Relaxed structures from a DFT study of one triplet O2 molecule in amorphous silicon oxycarbide with 9% C and no H (modelled as Si42C10O64)

They can include metastable forms, forms that only their symmetry keeps from distorting, and reference structures, such as a clean host or a free molecule. Many lattices were held, and may come from another functional. Learned potentials proposed many of the starting structures, and made any amorphous part.

A cell of the film with one added O2 (10 C, 66 O and 42 Si atoms, net moment 2 μB), relaxed in r2SCAN+rVV10:
118
Lattice="11.4653 -0.0098 0.0348 -0.0104 11.7536 -0.1837 0.0364 -0.1831 11.8966" pbc="T T T"
Si 11.303 8.899 -0.075
Si 0.906 6.296 -0.039
O 1.114 7.905 0.003
Si 8.165 8.618 0.138
O 3.394 0.646 0.309
Si 5.346 9.492 0.275
Si 2.586 3.983 0.355
O 0.209 10.362 0.437
Si 5.612 3.966 0.619
O 9.296 5.445 0.552
O 1.162 3.363 0.849
Si 8.752 3.978 0.977
C 9.828 8.278 0.975
O 3.954 9.255 1.123
C 6.952 9.524 1.235
C 3.932 3.952 1.618
Si 10.023 6.493 1.561
C 7.915 1.175 1.7
C 0.31 5.909 1.695
C 7.065 4.1 1.805
Si 3.174 0.231 1.872
Si 0.4 10.908 1.934
Si 0.203 3.988 2.026
O 4.157 6.805 1.959
Si 7.528 11.191 2.032
O 11.206 0.615 2.058
C 9.977 3.264 2.149
O 1.987 10.992 2.144
O 9.114 10.83 2.232
O 4.585 11.437 2.225
Si 9.827 1.395 2.398
Si 3.789 8.315 2.437
O 6.832 6.883 2.505
Si 9.67 9.329 2.539
O 2.876 1.571 2.679
Si 7.001 2.494 2.761
Si 3.931 5.424 2.775
Si 6.903 8.477 2.753
O 2.192 8.142 2.887
O 11.18 9.793 3.007
Si 3.944 2.71 3.056
O 9.391 6.234 3.051
Si 1.27 6.752 3.147
O 5.467 2.142 3.208
Si 6.773 5.393 3.152
O 8.422 8.741 3.445
O 0.874 3.582 3.47
O 6.761 11.308 3.507
O 5.258 5.042 3.615
C 5.275 8.979 3.563
Si 5.2 10.811 3.581
Si 9.471 3.169 3.97
C 2.527 5.707 3.999
O 9.925 1.584 4.075
O 7.846 2.928 4.1
O 0.08 6.814 4.296
O 3.301 3.193 4.496
Si 10.121 6.042 4.503
Si 1.926 4.081 4.598
O 7.461 5.458 4.625
O 10.066 4.419 4.824
O 4.209 11.252 4.793
O 0.893 0.019 5.11
O 4.637 7.001 5.149
Si 5.529 8.305 5.261
Si 3.124 6.63 5.483
O 1.233 1.079 5.617
O 9.373 6.769 5.724
O 6.995 7.815 5.732
Si 7.793 6.415 5.883
O 2.202 7.936 5.899
O 1.181 4.137 6.055
Si 4.186 10.681 6.316
O 5.018 9.298 6.41
O 3.426 5.795 6.854
O 2.726 10.328 6.924
Si 2.032 8.883 7.24
O 5.071 -0.007 7.29
O 7.548 5.628 7.258
Si 0.944 4.486 7.628
O 0.511 9.203 7.705
O 1.301 6.032 8.062
O 10.883 4.569 8.221
Si 2.873 6.395 8.264
O 2.88 8.018 8.386
O 1.958 3.52 8.467
O 10.343 7.325 8.524
O 9.53 10.074 8.627
Si 5.845 0.079 8.679
O 6.675 1.46 8.707
Si 10.708 8.9 8.733
O 6.917 10.652 8.794
O 4.625 3.099 8.868
Si 7.511 5.374 8.851
Si 10.477 5.842 9.226
O 7.063 3.897 9.276
Si 3.276 3.801 9.381
O 3.506 5.441 9.4
O 6.414 6.418 9.433
Si 6.052 2.695 9.555
O 8.936 5.541 9.579
O 4.607 0.234 9.739
Si 8.306 10.549 9.651
O 11.137 8.984 10.269
O 11.407 5.82 10.6
O 8.298 9.295 10.671
O 8.347 0.185 10.767
O 3.068 3.128 10.846
Si 6.128 6.617 11.013
O 5.285 8.006 11.168
Si 4.811 0.495 11.328
C 5.958 2.084 11.395
O 5.483 10.794 11.52
O 8.678 2.782 11.576
O 5.591 5.17 11.591
Si 7.773 1.415 11.747
O 7.54 6.991 11.717
O 2.351 5.348 11.773

A cell of the film with one added O2 (10 C, 66 O and 42 Si atoms, net moment 2 μB), relaxed in r2SCAN+rVV10:
118
Lattice="11.471 -0.129 0.153 -0.1281 11.8684 0.2918 0.1527 0.2932 11.757" pbc="T T T"
Si 3.899 5.395 0.28
O 10.337 5.014 0.424
O 3.348 6.891 0.435
O 7.369 7.146 0.362
Si 11.146 6.373 0.537
O 10.327 10.556 0.879
O 10.112 7.524 1.077
Si 3.74 8.254 1.206
O 6.811 0.23 1.367
O 8.408 3.696 1.434
O 0.844 6.316 1.472
O 4.143 4.664 1.72
O 5.286 8.077 1.743
Si 6.77 7.364 1.861
O 2.543 8.277 2.338
Si 8.252 4.661 2.748
Si 1.308 7.219 2.716
Si 9.702 7.349 2.66
C 6.645 5.711 2.785
O 9.486 5.727 2.874
Si 5.091 4.765 3.057
C 8.037 8.036 3.225
Si 6.835 11.73 3.249
O 8.255 10.918 3.389
O 0.026 11.436 3.522
O 5.514 3.316 3.648
C 11.288 7.967 3.553
O 5.624 10.629 3.591
O 1.79 6.054 3.744
O 8.45 3.592 3.95
Si 0.025 9.881 4.037
O 10.285 1.527 4.151
Si 6.854 6.867 4.219
O 4.268 5.494 4.28
Si 8.385 9.545 4.301
Si 0.081 0.698 4.435
C 7.159 1.11 4.473
O 5.622 7.939 4.466
Si 8.819 2.16 4.614
O 4.222 1.337 4.687
O 1.587 1.255 4.752
Si 2.949 6.204 4.849
Si 5.591 9.546 4.835
Si 5.578 2.235 4.864
O 1.452 9.9 4.914
O 3.024 7.804 5.113
C 9.975 9.473 5.223
Si 10.671 7.701 5.34
O 7.116 5.92 5.519
O 9.676 6.427 5.62
Si 2.925 1.257 5.675
C 7.147 9.824 5.71
Si 1.976 8.753 5.933
O 4.429 9.942 5.898
O 9.156 2.558 6.147
Si 7.185 11.642 6.14
O 2.454 5.6 6.274
O 11.117 11.729 6.32
O 5.372 2.987 6.38
Si 8.352 6.117 6.544
C 0.493 7.844 6.494
O 2.864 2.566 6.65
Si 9.91 10.686 6.614
O 8.655 11.703 6.836
O 6.096 0.103 6.85
O 3.241 11.989 7.095
Si 1.267 6.27 7.157
O 8.058 7.564 7.211
Si 7.059 8.803 7.282
O 11.501 5.101 7.377
O 5.512 8.214 7.442
O 2.729 9.008 7.37
Si 4.309 9.325 7.448
Si 4.169 2.906 7.578
Si 8.995 2.956 7.674
C 8.681 4.832 7.85
O 10.091 9.754 7.916
Si 4.614 11.964 8.045
Si 11.005 8.436 8.094
O 7.751 2.078 8.247
Si 10.3 5.527 8.399
O 10.316 2.588 8.587
O 3.562 4.012 8.638
O 1.837 6.663 8.643
O 10.192 7.127 8.637
O 7.347 9.669 8.65
C 4.832 1.59 8.788
C 4.631 10.379 8.983
O 0.543 9.034 9.082
Si 6.508 2.287 9.269
O 6.321 3.924 9.272
Si 7.589 4.949 9.359
O 7.203 6.504 9.561
O 1.193 3.331 9.666
Si 1.483 7.871 9.688
O 10.771 4.868 9.768
Si 6.23 9.931 9.81
Si 11.065 3.274 9.865
Si 2.722 3.738 10.023
O 2.736 8.733 10.146
Si 3.873 1.088 10.352
Si 3.424 10.158 10.431
O 5.844 8.503 10.5
O 2.734 11.66 10.456
O 7.026 1.724 10.717
O 8.34 4.5 10.708
O 0.607 7.202 10.827
O 3.17 2.425 10.864
Si 6.505 7.092 10.884
O 6.723 10.962 10.989
O 2.997 4.945 11.063
O 10.325 2.887 11.277
O 5.504 5.909 11.347
O 4.877 0.599 11.528
Si 6.483 0.447 11.572
Si 9.433 4.156 11.84
O 3.875 9.857 11.998
O 9.654 11.486 11.995

A cell of the film with one added O2 (10 C, 66 O and 42 Si atoms, net moment 2 μB), relaxed in r2SCAN+rVV10:
118
Lattice="11.471 -0.129 0.153 -0.1281 11.8684 0.2918 0.1527 0.2932 11.757" pbc="T T T"
Si 3.893 5.402 0.274
O 10.338 5.018 0.422
O 3.344 6.899 0.43
O 7.364 7.143 0.36
Si 11.141 6.381 0.535
O 0.519 10.008 0.538
O 10.102 7.527 1.076
Si 3.737 8.26 1.203
O 6.81 0.234 1.36
O 8.403 3.702 1.428
O 0.842 6.325 1.467
O 4.138 4.671 1.715
O 5.284 8.081 1.738
Si 6.766 7.367 1.858
O 2.546 8.279 2.34
Si 8.247 4.665 2.744
Si 1.306 7.227 2.712
Si 9.697 7.35 2.66
C 6.64 5.715 2.782
O 9.482 5.728 2.873
Si 5.085 4.77 3.053
C 8.032 8.038 3.223
Si 6.833 11.733 3.243
O 8.252 10.92 3.384
O 0.019 11.438 3.512
O 5.507 3.319 3.641
C 11.284 7.971 3.55
O 5.621 10.632 3.585
O 1.785 6.06 3.741
O 8.444 3.594 3.944
Si 0.022 9.884 4.032
O 10.281 1.531 4.145
Si 6.849 6.87 4.216
O 4.263 5.498 4.276
Si 8.381 9.548 4.298
Si 0.077 0.702 4.427
C 7.156 1.113 4.467
O 5.618 7.943 4.463
Si 8.815 2.164 4.61
O 1.584 1.256 4.743
O 4.218 1.34 4.681
Si 2.945 6.209 4.846
Si 5.587 9.551 4.831
Si 5.574 2.239 4.857
O 1.449 9.906 4.908
O 3.021 7.809 5.111
C 9.971 9.477 5.219
Si 10.668 7.706 5.338
O 7.112 5.924 5.516
O 9.674 6.432 5.617
Si 2.921 1.26 5.669
C 7.143 9.829 5.706
Si 1.973 8.76 5.929
O 4.427 9.948 5.894
O 9.151 2.564 6.142
Si 7.182 11.646 6.135
O 2.451 5.606 6.271
O 11.114 11.733 6.312
O 5.367 2.992 6.373
Si 8.349 6.123 6.54
C 0.491 7.852 6.491
O 2.859 2.57 6.642
Si 9.907 10.692 6.609
O 6.093 0.109 6.846
O 8.652 11.709 6.83
O 3.238 11.994 7.09
Si 1.265 6.277 7.155
O 8.055 7.571 7.206
Si 7.056 8.809 7.278
O 11.498 5.108 7.374
O 5.508 8.22 7.439
O 2.726 9.017 7.366
Si 4.306 9.332 7.445
Si 4.163 2.912 7.571
Si 8.991 2.963 7.669
C 8.679 4.839 7.846
O 10.09 9.762 7.913
Si 4.612 11.97 8.04
Si 11.003 8.444 8.091
O 7.748 2.086 8.243
Si 10.297 5.535 8.396
O 10.313 2.596 8.581
O 3.556 4.017 8.632
O 1.833 6.671 8.641
O 10.189 7.135 8.634
O 7.345 9.675 8.646
C 4.83 1.598 8.781
C 4.63 10.387 8.98
O 0.54 9.043 9.08
Si 6.504 2.296 9.263
O 6.317 3.932 9.267
Si 7.585 4.957 9.354
O 7.198 6.512 9.555
O 1.189 3.336 9.662
Si 1.479 7.879 9.686
O 10.769 4.875 9.765
Si 6.231 9.939 9.807
Si 11.061 3.281 9.86
Si 2.718 3.744 10.018
O 2.736 8.738 10.139
Si 3.871 1.095 10.345
Si 3.421 10.165 10.428
O 2.732 11.668 10.447
O 5.845 8.512 10.5
O 7.02 1.734 10.713
O 8.337 4.511 10.704
O 0.599 7.212 10.823
O 3.169 2.432 10.859
Si 6.501 7.098 10.88
O 6.732 10.972 10.983
O 2.991 4.951 11.057
O 10.318 2.893 11.27
O 5.497 5.915 11.339
O 4.874 0.601 11.52
Si 6.48 0.454 11.565
Si 9.43 4.164 11.835
O 3.873 9.863 11.995
O 11.167 10.771 12.018

A cell of the film with one added O2 (10 C, 66 O and 42 Si atoms, net moment 2 μB), relaxed in r2SCAN+rVV10:
118
Lattice="11.471 -0.129 0.153 -0.1281 11.8684 0.2918 0.1527 0.2932 11.757" pbc="T T T"
Si 3.893 5.396 0.28
O 10.325 5.025 0.421
O 3.342 6.891 0.436
O 7.364 7.14 0.365
Si 11.139 6.381 0.538
O 10.111 7.537 1.08
Si 3.734 8.253 1.207
O 6.81 0.231 1.366
O 8.401 3.7 1.432
O 0.835 6.317 1.474
O 4.139 4.665 1.72
O 5.28 8.076 1.744
Si 6.765 7.364 1.863
O 2.537 8.277 2.339
Si 8.247 4.664 2.746
Si 1.302 7.22 2.717
Si 9.697 7.353 2.662
C 6.639 5.712 2.787
O 9.48 5.73 2.872
Si 5.085 4.766 3.058
C 8.031 8.037 3.228
Si 6.833 11.731 3.249
O 8.252 10.918 3.391
O 0.018 11.435 3.521
O 5.508 3.316 3.648
C 11.283 7.969 3.557
O 5.621 10.63 3.591
O 1.784 6.054 3.745
O 8.447 3.593 3.947
Si 0.02 9.882 4.041
O 10.281 1.528 4.153
Si 6.849 6.868 4.221
O 4.262 5.495 4.281
Si 8.38 9.546 4.304
Si 0.076 0.699 4.435
C 7.155 1.111 4.473
O 5.618 7.941 4.468
Si 8.813 2.163 4.614
O 4.217 1.337 4.687
O 1.583 1.253 4.75
Si 5.587 9.549 4.837
Si 5.573 2.236 4.864
Si 2.943 6.205 4.85
O 1.447 9.903 4.917
O 3.018 7.805 5.114
C 9.97 9.474 5.226
Si 10.666 7.702 5.343
O 7.111 5.923 5.522
O 9.672 6.428 5.621
Si 2.921 1.256 5.675
C 7.143 9.827 5.712
Si 1.971 8.755 5.936
O 4.426 9.944 5.9
O 9.146 2.562 6.147
Si 7.181 11.644 6.141
O 2.448 5.601 6.275
O 11.114 11.729 6.32
O 5.366 2.988 6.38
Si 8.348 6.12 6.545
C 0.488 7.846 6.497
O 2.858 2.565 6.649
Si 9.906 10.688 6.617
O 8.651 11.706 6.839
O 6.092 0.106 6.851
O 3.237 11.989 7.096
Si 1.262 6.271 7.159
O 8.056 7.569 7.211
Si 7.056 8.807 7.283
O 11.495 5.103 7.378
O 5.509 8.216 7.444
O 2.726 9.009 7.372
Si 4.306 9.326 7.45
Si 4.162 2.907 7.578
Si 8.987 2.961 7.673
C 8.675 4.836 7.851
O 10.087 9.756 7.92
Si 4.61 11.966 8.046
Si 11 8.438 8.097
O 7.746 2.081 8.249
Si 10.294 5.529 8.402
O 10.309 2.596 8.582
O 3.555 4.013 8.639
O 1.832 6.665 8.645
O 10.187 7.129 8.641
O 7.345 9.672 8.652
C 4.827 1.592 8.789
C 4.63 10.381 8.984
O 0.539 9.036 9.085
Si 6.501 2.292 9.27
O 6.313 3.928 9.27
Si 7.581 4.953 9.358
O 7.195 6.508 9.56
O 1.187 3.332 9.665
Si 1.479 7.873 9.689
O 10.766 4.867 9.77
Si 6.23 9.935 9.813
Si 11.058 3.272 9.864
Si 2.715 3.737 10.023
O 2.734 8.734 10.145
O 10.98 11.853 10.294
Si 3.868 1.089 10.353
Si 3.423 10.159 10.432
O 5.843 8.508 10.505
O 2.731 11.659 10.457
O 7.019 1.731 10.719
O 8.332 4.504 10.706
O 0.604 7.205 10.829
O 3.163 2.425 10.865
Si 6.5 7.094 10.885
O 10.14 11.24 10.941
O 6.726 10.968 10.99
O 2.992 4.944 11.063
O 10.315 2.89 11.276
O 5.497 5.911 11.345
O 4.872 0.6 11.529
Si 6.478 0.451 11.572
Si 9.426 4.162 11.837
O 3.871 9.857 11.999

A cell of the film with one added O2 (10 C, 66 O and 42 Si atoms, net moment 2 μB), relaxed in r2SCAN+rVV10:
118
Lattice="11.471 -0.129 0.153 -0.1281 11.8684 0.2918 0.1527 0.2932 11.757" pbc="T T T"
Si 3.901 5.399 0.277
O 10.339 5.02 0.423
O 3.351 6.895 0.435
O 7.372 7.143 0.363
Si 11.147 6.38 0.535
O 10.117 7.533 1.077
Si 3.743 8.258 1.205
O 6.814 0.231 1.365
O 1.153 3.057 1.406
O 8.41 3.699 1.432
O 0.847 6.322 1.469
O 4.14 4.665 1.718
O 5.289 8.079 1.742
Si 6.772 7.364 1.861
O 2.546 8.282 2.337
O 0.866 3.385 2.551
Si 8.254 4.663 2.746
Si 1.311 7.225 2.714
Si 9.704 7.351 2.66
C 6.645 5.712 2.784
O 9.488 5.728 2.871
Si 5.09 4.766 3.055
C 8.038 8.036 3.225
Si 6.837 11.73 3.247
O 8.256 10.918 3.388
O 0.026 11.435 3.519
O 5.512 3.315 3.643
C 11.289 7.97 3.553
O 5.625 10.629 3.589
O 1.794 6.061 3.741
O 8.452 3.592 3.947
Si 0.026 9.882 4.038
O 10.278 1.518 4.154
Si 6.855 6.867 4.218
O 4.268 5.495 4.279
Si 8.385 9.545 4.301
Si 0.08 0.697 4.434
C 7.158 1.111 4.471
O 5.624 7.94 4.465
Si 8.816 2.161 4.614
O 4.221 1.337 4.684
O 1.587 1.25 4.751
Si 2.951 6.206 4.848
Si 5.592 9.547 4.834
Si 5.577 2.235 4.861
O 1.454 9.902 4.914
O 3.028 7.806 5.115
C 9.975 9.473 5.223
Si 10.673 7.702 5.34
O 7.118 5.92 5.518
O 9.679 6.427 5.618
Si 2.926 1.255 5.674
C 7.148 9.825 5.709
Si 1.978 8.755 5.934
O 4.431 9.944 5.897
O 9.153 2.561 6.147
Si 7.186 11.643 6.138
O 2.454 5.6 6.271
O 11.119 11.727 6.319
O 5.371 2.988 6.376
Si 8.354 6.119 6.542
C 0.495 7.846 6.493
O 2.863 2.565 6.646
Si 9.91 10.687 6.614
O 6.098 0.106 6.85
O 8.656 11.705 6.835
O 3.244 11.989 7.094
Si 1.269 6.271 7.156
O 8.06 7.567 7.208
Si 7.061 8.806 7.281
O 11.502 5.102 7.377
O 5.513 8.216 7.442
O 2.731 9.012 7.37
Si 4.311 9.328 7.448
Si 4.168 2.908 7.574
Si 8.996 2.96 7.674
C 8.682 4.835 7.849
O 10.092 9.755 7.916
Si 4.617 11.967 8.044
Si 11.007 8.438 8.093
O 7.753 2.082 8.249
Si 10.301 5.53 8.398
O 10.319 2.593 8.584
O 3.56 4.014 8.633
O 1.84 6.665 8.641
O 10.193 7.13 8.636
O 7.35 9.671 8.649
C 4.834 1.594 8.786
C 4.635 10.383 8.983
O 0.547 9.036 9.078
Si 6.508 2.293 9.268
O 6.321 3.93 9.27
Si 7.588 4.955 9.357
O 7.201 6.51 9.556
O 1.194 3.334 9.67
Si 1.486 7.874 9.685
O 10.773 4.872 9.768
Si 6.235 9.936 9.81
Si 11.065 3.278 9.864
Si 2.724 3.742 10.02
O 2.739 8.735 10.145
Si 3.874 1.091 10.35
Si 3.427 10.162 10.429
O 5.849 8.509 10.505
O 2.736 11.663 10.453
O 7.022 1.733 10.719
O 8.339 4.512 10.708
O 0.609 7.206 10.824
O 3.176 2.431 10.861
Si 6.508 7.096 10.884
O 6.732 10.97 10.987
O 3.003 4.954 11.053
O 10.318 2.891 11.272
O 5.508 5.912 11.348
O 4.877 0.6 11.526
Si 6.482 0.452 11.57
Si 9.433 4.163 11.837
O 3.877 9.86 11.996

A cell of the film with one added O2 (10 C, 66 O and 42 Si atoms, net moment 2 μB), relaxed in r2SCAN+rVV10:
118
Lattice="11.471 -0.129 0.153 -0.1281 11.8684 0.2918 0.1527 0.2932 11.757" pbc="T T T"
Si 3.902 5.373 0.321
O 7.376 7.111 0.405
O 10.343 4.991 0.464
O 3.354 6.871 0.477
Si 11.151 6.35 0.577
O 10.122 7.505 1.118
Si 3.75 8.238 1.239
O 6.819 0.203 1.403
O 8.411 3.666 1.465
O 0.85 6.292 1.512
O 4.139 4.645 1.765
O 5.292 8.051 1.784
Si 6.774 7.334 1.902
O 2.542 8.284 2.357
Si 1.325 7.21 2.743
Si 9.705 7.32 2.699
Si 8.248 4.628 2.779
C 6.646 5.68 2.823
O 9.475 5.7 2.9
Si 5.093 4.736 3.099
C 8.04 8.005 3.266
Si 6.842 11.697 3.284
O 8.26 10.884 3.426
O 0.022 11.392 3.546
C 11.294 7.932 3.594
O 5.63 10.595 3.625
O 5.51 3.28 3.678
O 1.857 6.061 3.755
O 8.442 3.55 3.976
Si 0.028 9.844 4.073
O 10.278 1.467 4.186
O 4.295 5.464 4.341
Si 6.859 6.834 4.258
Si 8.389 9.513 4.341
Si 0.086 0.648 4.465
C 7.162 1.076 4.509
O 11.228 4.229 4.493
O 5.629 7.909 4.508
Si 8.819 2.122 4.648
O 4.234 1.292 4.723
O 1.61 1.164 4.774
Si 5.583 2.201 4.896
O 0.661 3.739 4.884
Si 2.982 6.196 4.892
Si 5.597 9.517 4.873
O 1.456 9.871 4.948
O 3.047 7.794 5.165
C 9.979 9.44 5.262
Si 10.678 7.673 5.382
O 7.124 5.887 5.557
Si 2.936 1.205 5.707
O 9.68 6.404 5.664
C 7.153 9.795 5.749
O 4.44 9.92 5.938
Si 1.983 8.735 5.976
O 9.162 2.534 6.178
Si 7.191 11.612 6.177
O 2.464 5.591 6.31
O 5.373 2.956 6.41
O 11.124 11.692 6.356
C 0.502 7.823 6.536
Si 8.357 6.09 6.585
O 2.865 2.522 6.674
Si 9.913 10.655 6.652
O 8.662 11.677 6.871
O 3.254 11.951 7.138
Si 1.281 6.255 7.202
O 5.98 11.945 7.185
O 0.044 5.214 7.276
O 8.058 7.536 7.252
Si 7.062 8.777 7.322
O 2.733 8.998 7.414
O 5.514 8.189 7.483
Si 4.315 9.304 7.488
Si 4.167 2.874 7.605
Si 9.002 2.932 7.707
C 8.69 4.807 7.888
O 10.093 9.727 7.957
Si 11.01 8.413 8.136
Si 4.627 11.937 8.086
O 7.758 2.057 8.28
Si 10.306 5.506 8.442
O 10.325 2.567 8.619
O 3.56 3.983 8.663
O 1.853 6.647 8.686
O 10.195 7.106 8.679
O 7.354 9.642 8.69
C 4.838 1.567 8.822
C 4.643 10.354 9.025
O 0.547 9.011 9.123
Si 6.514 2.265 9.302
O 6.326 3.901 9.307
Si 7.595 4.924 9.396
O 7.208 6.477 9.6
O 1.199 3.311 9.701
Si 1.49 7.852 9.731
O 10.774 4.844 9.811
Si 11.071 3.25 9.9
Si 6.241 9.905 9.853
Si 2.729 3.717 10.055
O 2.739 8.716 10.193
Si 3.88 1.067 10.387
O 5.855 8.477 10.544
Si 3.435 10.14 10.467
O 2.742 11.639 10.492
O 8.346 4.475 10.744
O 7.032 1.701 10.751
O 3.178 2.406 10.898
Si 6.512 7.064 10.925
O 0.613 7.177 10.866
O 6.737 10.939 11.029
O 3.007 4.924 11.095
O 10.331 2.862 11.311
O 5.509 5.883 11.391
Si 6.489 0.424 11.607
O 4.884 0.579 11.564
Si 9.441 4.132 11.874
O 3.899 9.84 12.03

A cell of the film with one added O2 (10 C, 66 O and 42 Si atoms, net moment 2 μB), relaxed in r2SCAN+rVV10:
118
Lattice="11.471 -0.129 0.153 -0.1281 11.8684 0.2918 0.1527 0.2932 11.757" pbc="T T T"
Si 3.916 5.44 0.22
O 7.387 7.184 0.306
O 10.346 5.075 0.36
O 3.365 6.936 0.378
Si 11.161 6.43 0.478
O 10.133 7.585 1.02
Si 3.758 8.298 1.148
O 6.833 0.276 1.307
O 8.425 3.746 1.372
O 0.858 6.364 1.413
O 4.163 4.708 1.66
O 5.304 8.121 1.685
Si 6.788 7.409 1.804
O 2.56 8.322 2.28
Si 9.72 7.399 2.602
Si 8.271 4.71 2.687
C 6.663 5.757 2.728
Si 1.325 7.266 2.657
O 9.504 5.776 2.811
Si 5.109 4.81 2.998
C 8.054 8.082 3.169
Si 6.856 11.775 3.19
O 8.275 10.963 3.332
C 11.306 8.014 3.497
O 5.644 10.674 3.532
O 0.042 11.48 3.463
O 5.531 3.36 3.588
O 1.809 6.099 3.684
O 8.471 3.639 3.888
Si 0.044 9.927 3.982
O 10.304 1.574 4.093
O 4.285 5.539 4.221
Si 6.872 6.913 4.162
Si 8.404 9.591 4.245
Si 0.099 0.744 4.376
C 7.179 1.156 4.413
O 5.641 7.986 4.409
O 4.241 1.381 4.629
Si 8.837 2.208 4.554
O 1.606 1.299 4.691
Si 5.596 2.28 4.805
Si 2.967 6.249 4.79
Si 5.61 9.593 4.777
O 1.471 9.947 4.858
O 3.043 7.849 5.054
C 9.993 9.518 5.168
Si 10.69 7.746 5.283
O 7.133 5.967 5.463
Si 2.944 1.301 5.616
O 9.695 6.472 5.561
C 7.166 9.871 5.652
O 4.449 9.988 5.84
Si 1.996 8.798 5.876
O 9.169 2.606 6.087
Si 7.205 11.689 6.082
O 2.472 5.645 6.215
O 5.389 3.033 6.321
O 11.137 11.775 6.261
C 0.513 7.889 6.435
Si 8.371 6.164 6.486
O 2.881 2.611 6.59
Si 9.929 10.733 6.558
O 3.388 0.166 6.745
O 6.115 0.15 6.791
O 8.674 11.75 6.78
Si 1.286 6.314 7.099
O 0.047 5.275 7.165
O 8.079 7.613 7.151
Si 7.08 8.851 7.224
O 2.75 9.051 7.312
O 5.533 8.261 7.385
Si 4.33 9.371 7.39
Si 4.186 2.952 7.518
Si 9.01 3.006 7.614
Si 4.762 0.142 7.694
C 8.698 4.881 7.791
O 10.111 9.8 7.86
Si 11.025 8.481 8.035
O 7.769 2.127 8.19
Si 10.318 5.573 8.342
O 10.333 2.643 8.523
O 3.578 4.058 8.579
O 1.855 6.707 8.585
O 10.212 7.173 8.58
O 7.369 9.717 8.592
C 4.85 1.637 8.729
C 4.653 10.426 8.925
O 0.567 9.081 9.019
Si 6.525 2.337 9.21
O 6.336 3.973 9.21
Si 7.604 4.998 9.297
O 7.219 6.553 9.5
O 1.21 3.376 9.605
Si 1.504 7.918 9.628
O 10.791 4.913 9.71
Si 11.082 3.318 9.805
Si 6.253 9.98 9.753
Si 2.739 3.782 9.963
O 2.758 8.777 10.086
O 11.046 11.924 10.178
Si 3.89 1.133 10.293
O 5.867 8.553 10.447
Si 3.446 10.203 10.372
O 2.753 11.703 10.398
O 8.355 4.548 10.646
O 7.041 1.777 10.66
O 3.186 2.47 10.805
Si 6.523 7.139 10.826
O 0.625 7.255 10.769
O 6.751 11.014 10.929
O 3.014 4.989 11.004
O 10.724 11.145 11.065
O 10.34 2.938 11.218
O 5.52 5.956 11.285
Si 6.501 0.496 11.512
O 4.895 0.643 11.469
Si 9.45 4.209 11.777
O 3.894 9.901 11.94

A cell of the film with one added O2 (10 C, 66 O and 42 Si atoms, net moment 2 μB), relaxed in r2SCAN+rVV10:
118
Lattice="11.7218 -0.2661 -0.0354 -0.2665 11.6506 -0.3247 -0.0356 -0.3248 11.7668" pbc="T T T"
Si 9.355 10.247 -0.11
O 1.525 4.101 0.062
O 9.831 6.556 0.362
O 1.291 5.208 0.53
O 7.295 6.345 0.945
Si 1.522 8.665 0.967
Si 8.984 3.233 1.124
O 10.219 2.178 1.179
O 1.479 10.221 1.383
Si 1.731 0.162 1.548
Si 6.459 1.564 1.509
O 2.947 8.043 1.515
O 9.257 10.094 1.506
Si 8.817 6.283 1.63
O 0.258 7.982 1.715
O 7.651 2.592 1.757
O 6.927 0.122 2.055
O 0.402 0.863 2.135
O 2.946 0.851 2.299
Si 11.182 1.83 2.408
O 5.198 2.035 2.399
C 9.219 4.601 2.428
O 0.133 3.548 2.844
C 9.254 7.552 2.905
Si 8.688 9.42 2.882
Si 11.131 7.448 3.038
O 7.054 9.667 3.017
Si 3.324 8.023 3.096
Si 6.254 11.088 3.147
Si 4.173 1.13 3.279
O 4.632 11.334 3.266
Si 10.89 4.466 3.424
O 11.552 5.938 3.533
O 10.148 1.383 3.568
O 4.796 8.452 3.627
O 2.969 6.587 3.751
O 2.417 9.145 3.754
O 6.85 7.05 3.91
O 9.246 10.295 4.141
Si 8.491 4.007 4.179
O -0.135 8.799 4.181
O 1.131 11.221 4.284
O 7.627 2.641 4.361
Si 8.381 6.859 4.447
O 3.724 1.994 4.586
Si 1.18 9.627 4.599
O 7.021 0.166 4.838
Si 5.72 7.804 4.793
C 10.177 3.771 4.998
Si 10.45 1.984 5.054
O 0.297 1.874 5.333
O 2.832 4.532 5.267
Si 3.129 6.129 5.312
O 5.341 3.933 5.354
Si 7.59 1.501 5.536
C 8.02 5.295 5.49
O 8.992 7.942 5.476
Si 3.851 3.291 5.559
Si 9.4 10.917 5.636
Si 0.762 0.413 5.821
C 4.86 6.628 5.9
O 6.543 8.742 5.888
O 10.98 10.875 5.991
Si 6.101 5.194 6.091
C 9.277 1.068 6.156
O 1.461 9.468 6.172
O 2.061 6.933 6.28
Si 9.566 4.548 6.573
Si 8.029 8.592 6.592
O 6.678 2.09 6.755
O 8.601 10.081 6.802
O 1.729 0.611 7.08
O 3.538 2.88 7.097
Si 2.034 8.342 7.151
O 10.862 5.261 7.363
O 3.604 8.651 7.52
Si 4.598 7.372 7.599
O 8.228 7.484 7.777
Si 9.685 1.655 7.862
C 6.261 4.876 7.93
Si 7.04 3.155 7.954
C 8.896 3.38 7.963
O 1.347 4.086 8.033
O 11.32 1.575 8.06
Si 2.685 3.24 8.44
O 3.78 6.224 8.436
Si 0.978 1.017 8.457
O 5.948 7.558 8.499
O 1.125 8.422 8.481
Si 0.15 5.016 8.613
Si 7.21 6.447 8.555
O 0.439 11.323 8.997
O 9.071 0.762 9.084
Si 4.764 5.145 9.145
O 2.067 1.953 9.206
O 6.464 2.418 9.294
O 1.011 6.099 9.438
O 3.772 3.905 9.459
Si 9.21 4.051 9.707
O 10.845 4.185 9.734
Si 0.625 7.616 9.79
O 10.73 7.363 9.903
C 8.19 5.774 10.017
O 5.397 5.858 10.502
Si 9.461 0.998 10.665
Si 9.391 7.029 10.749
O 11.084 0.941 10.789
Si 0.296 -0.117 10.871
Si 6.87 2.501 10.85
C 8.717 2.717 11.009
O 1.363 8.127 11.136
O 8.732 8.513 11.053
O 10.884 10.052 11.169
Si 6.782 5.416 11.266
O 8.884 -0.34 11.459
O 6.364 3.872 11.547
O 1.649 0.126 11.72
O 6.187 1.266 11.664
